Relaxed structures: Y2PtAl6Ge4

In Y2PtAl6Ge4, one Ge atom in 16 (7-fold site) was replaced by Si, Zn or As. All runs used one cell of 52 atoms, in which the atoms and the lattice relaxed.

Y2PtAl6Ge4 (R-3m), relaxed in r2SCAN:
{"group": "R-3m", "cell": {"a": 4.178, "c": 51.411}, "sites": [["Al", "6c", 0, 0, 0.0488], ["Al", "6c", 0, 0, 0.1847], ["Al", "6c", 0, 0, 0.3189], ["Ge", "6c", 0, 0, 0.1347], ["Ge", "6c", 0, 0, 0.2663], ["Pt", "3a", 0, 0, 0], ["Y", "6c", 0, 0, 0.4332]]}

Y2PtAl6Ge4 (R-3m), relaxed in PBEsol:
{"group": "R-3m", "cell": {"a": 4.172, "c": 50.776}, "sites": [["Al", "6c", 0, 0, 0.0494], ["Al", "6c", 0, 0, 0.185], ["Al", "6c", 0, 0, 0.3188], ["Ge", "6c", 0, 0, 0.1343], ["Ge", "6c", 0, 0, 0.2656], ["Pt", "3a", 0, 0, 0], ["Y", "6c", 0, 0, 0.4335]]}

Si substituting for Ge (7-fold site) in Y2PtAl6Ge4 (R-3m), 1 in 16, relaxed in r2SCAN:
{"group": "R3m", "cell": {"a": 8.353, "c": 51.383}, "sites": [["Al", "3a", 0, 0, 0.0488], ["Al", "3a", 0, 0, 0.1846], ["Al", "3a", 0, 0, 0.3191], ["Al", "3a", 0, 0, 0.6815], ["Al", "3a", 0, 0, 0.8152], ["Al", "3a", 0, 0, 0.9513], ["Al", "9b", 0.0002, 0.5001, 0.319], ["Al", "9b", 0.0003, 0.5001, 0.8152], ["Al", "9b", 0.1667, 0.3333, 0.518], ["Al", "9b", 0.1667, 0.3334, 0.2847], ["Al", "9b", 0.1668, 0.3335, 0.0145], ["Al", "9b", 0.168, 0.336, 0.3823], ["Ge", "3a", 0, 0, 0.1345], ["Ge", "3a", 0, 0, 0.2664], ["Ge", "3a", 0, 0, 0.8653], ["Ge", "9b", 0, 0.5, 0.7337], ["Ge", "9b", 0.0001, 0.5, 0.2663], ["Ge", "9b", 0.0001, 0.5001, 0.8653], ["Ge", "9b", 0.0002, 0.5001, 0.1346], ["Pt", "3a", 0, 0, 0], ["Pt", "9b", 0.1667, 0.3334, 0.3334], ["Si", "3a", 0, 0, 0.7333], ["Y", "3a", 0, 0, 0.4331], ["Y", "3a", 0, 0, 0.5668], ["Y", "9b", 0.0016, 0.5008, 0.433], ["Y", "9b", 0.1667, 0.3333, 0.9002]]}

Si substituting for Ge (7-fold site) in Y2PtAl6Ge4 (R-3m), 1 in 16, relaxed in PBEsol:
{"group": "R3m", "cell": {"a": 8.339, "c": 50.754}, "sites": [["Al", "3a", 0, 0, 0.0494], ["Al", "3a", 0, 0, 0.1848], ["Al", "3a", 0, 0, 0.3189], ["Al", "3a", 0, 0, 0.6816], ["Al", "3a", 0, 0, 0.815], ["Al", "3a", 0, 0, 0.9507], ["Al", "9b", 0.0002, 0.5001, 0.3189], ["Al", "9b", 0.0003, 0.5002, 0.8149], ["Al", "9b", 0.1667, 0.3333, 0.5183], ["Al", "9b", 0.1667, 0.3335, 0.284], ["Al", "9b", 0.1668, 0.3335, 0.0147], ["Al", "9b", 0.1681, 0.3362, 0.3829], ["Ge", "3a", 0, 0, 0.134], ["Ge", "3a", 0, 0, 0.2656], ["Ge", "3a", 0, 0, 0.8657], ["Ge", "9b", 0.0001, 0.5, 0.2656], ["Ge", "9b", 0.0001, 0.5001, 0.8657], ["Ge", "9b", 0.0001, 0.5001, 0.1342], ["Ge", "9b", 0.1667, 0.3334, 0.0677], ["Pt", "3a", 0, 0, 0], ["Pt", "9b", 0.1667, 0.3335, 0.3334], ["Si", "3a", 0, 0, 0.7341], ["Y", "3a", 0, 0, 0.4334], ["Y", "3a", 0, 0, 0.5665], ["Y", "9b", 0.0017, 0.5009, 0.4333], ["Y", "9b", 0.1667, 0.3334, 0.8999]]}

Zn substituting for Ge (7-fold site) in Y2PtAl6Ge4 (R-3m), 1 in 16, relaxed in r2SCAN:
{"group": "R3m", "cell": {"a": 8.358, "c": 51.329}, "sites": [["Al", "3a", 0, 0, 0.049], ["Al", "3a", 0, 0, 0.1842], ["Al", "3a", 0, 0, 0.3195], ["Al", "3a", 0, 0, 0.6825], ["Al", "3a", 0, 0, 0.8138], ["Al", "3a", 0, 0, 0.9516], ["Al", "9b", 0, 0.5, 0.3196], ["Al", "9b", 0.0006, 0.5003, 0.1844], ["Al", "9b", 0.0007, 0.5003, 0.815], ["Al", "9b", 0.1667, 0.3334, 0.2849], ["Al", "9b", 0.1675, 0.3349, 0.0149], ["Al", "9b", 0.1718, 0.3435, 0.383], ["Ge", "3a", 0, 0, 0.134], ["Ge", "3a", 0, 0, 0.2662], ["Ge", "3a", 0, 0, 0.8648], ["Ge", "9b", 0.0003, 0.5001, 0.8654], ["Ge", "9b", 0.0018, 0.5009, 0.1344], ["Ge", "9b", 0.1667, 0.3334, 0.5996], ["Ge", "9b", 0.1672, 0.3343, 0.0668], ["Pt", "3a", 0, 0, 0.0003], ["Pt", "9b", 0.1667, 0.3334, 0.3334], ["Y", "3a", 0, 0, 0.4323], ["Y", "3a", 0, 0, 0.567], ["Y", "9b", 0.0008, 0.5004, 0.5669], ["Y", "9b", 0.0037, 0.5018, 0.4319], ["Zn", "3a", 0, 0, 0.7343]]}

Zn substituting for Ge (7-fold site) in Y2PtAl6Ge4 (R-3m), 1 in 16, relaxed in PBEsol:
{"group": "R3m", "cell": {"a": 8.344, "c": 50.646}, "sites": [["Al", "3a", 0, 0, 0.0498], ["Al", "3a", 0, 0, 0.1845], ["Al", "3a", 0, 0, 0.3191], ["Al", "3a", 0, 0, 0.6825], ["Al", "3a", 0, 0, 0.8137], ["Al", "3a", 0, 0, 0.9509], ["Al", "9b", 0.0002, 0.5001, 0.8146], ["Al", "9b", 0.0005, 0.5002, 0.1846], ["Al", "9b", 0.1667, 0.3334, 0.2841], ["Al", "9b", 0.1667, 0.3334, 0.6526], ["Al", "9b", 0.1674, 0.3348, 0.0152], ["Al", "9b", 0.1715, 0.343, 0.3838], ["Ge", "3a", 0, 0, 0.1336], ["Ge", "3a", 0, 0, 0.2655], ["Ge", "3a", 0, 0, 0.8653], ["Ge", "9b", 0.0003, 0.5001, 0.8657], ["Ge", "9b", 0.001, 0.5005, 0.1338], ["Ge", "9b", 0.1667, 0.3334, 0.5989], ["Ge", "9b", 0.1673, 0.3347, 0.0676], ["Pt", "3a", 0, 0, 0.0003], ["Pt", "9b", 0.1668, 0.3335, 0.3335], ["Y", "3a", 0, 0, 0.4329], ["Y", "3a", 0, 0, 0.5666], ["Y", "9b", 0.0008, 0.5004, 0.5665], ["Y", "9b", 0.0014, 0.5007, 0.4326], ["Zn", "3a", 0, 0, 0.735]]}

As substituting for Ge (7-fold site) in Y2PtAl6Ge4 (R-3m), 1 in 16, relaxed in r2SCAN:
{"group": "R3m", "cell": {"a": 8.358, "c": 51.365}, "sites": [["Al", "3a", 0, 0, 0.049], ["Al", "3a", 0, 0, 0.1846], ["Al", "3a", 0, 0, 0.3197], ["Al", "3a", 0, 0, 0.6812], ["Al", "3a", 0, 0, 0.8151], ["Al", "3a", 0, 0, 0.9513], ["Al", "9b", 0.0002, 0.5001, 0.1848], ["Al", "9b", 0.0003, 0.5001, 0.6814], ["Al", "9b", 0.0004, 0.5002, 0.8152], ["Al", "9b", 0.1667, 0.3335, 0.3821], ["Al", "9b", 0.1672, 0.3345, 0.6524], ["Al", "9b", 0.1708, 0.3416, 0.2848], ["As", "3a", 0, 0, 0.2667], ["Ge", "3a", 0, 0, 0.1347], ["Ge", "3a", 0, 0, 0.7336], ["Ge", "3a", 0, 0, 0.8649], ["Ge", "9b", 0.0002, 0.5001, 0.1349], ["Ge", "9b", 0.0004, 0.5002, 0.8652], ["Ge", "9b", 0.1668, 0.3336, 0.067], ["Ge", "9b", 0.1673, 0.3347, 0.5995], ["Pt", "3a", 0, 0, 0.0001], ["Pt", "9b", 0.0005, 0.5003, 0.9998], ["Y", "3a", 0, 0, 0.4334], ["Y", "3a", 0, 0, 0.5664], ["Y", "9b", 0, 0.5, 0.4334], ["Y", "9b", 0.0024, 0.5012, 0.566]]}

As substituting for Ge (7-fold site) in Y2PtAl6Ge4 (R-3m), 1 in 16, relaxed in PBEsol:
{"group": "R3m", "cell": {"a": 8.345, "c": 50.733}, "sites": [["Al", "3a", 0, 0, 0.0497], ["Al", "3a", 0, 0, 0.1847], ["Al", "3a", 0, 0, 0.3194], ["Al", "3a", 0, 0, 0.6813], ["Al", "3a", 0, 0, 0.8149], ["Al", "3a", 0, 0, 0.9507], ["Al", "9b", 0, 0.5, 0.1851], ["Al", "9b", 0.0002, 0.5001, 0.6816], ["Al", "9b", 0.0004, 0.5002, 0.8149], ["Al", "9b", 0.1667, 0.3334, 0.3828], ["Al", "9b", 0.1672, 0.3344, 0.6522], ["Al", "9b", 0.1707, 0.3414, 0.2841], ["As", "3a", 0, 0, 0.2661], ["Ge", "3a", 0, 0, 0.1342], ["Ge", "3a", 0, 0, 0.7343], ["Ge", "3a", 0, 0, 0.8654], ["Ge", "9b", 0.0002, 0.5001, 0.1344], ["Ge", "9b", 0.0003, 0.5001, 0.8656], ["Ge", "9b", 0.1668, 0.3336, 0.0678], ["Ge", "9b", 0.1674, 0.3349, 0.5987], ["Pt", "3a", 0, 0, 0.0002], ["Pt", "9b", 0.0005, 0.5002, 0.9998], ["Y", "3a", 0, 0, 0.4336], ["Y", "3a", 0, 0, 0.5662], ["Y", "9b", 0.0003, 0.5001, 0.4336], ["Y", "9b", 0.0013, 0.5006, 0.5658]]}
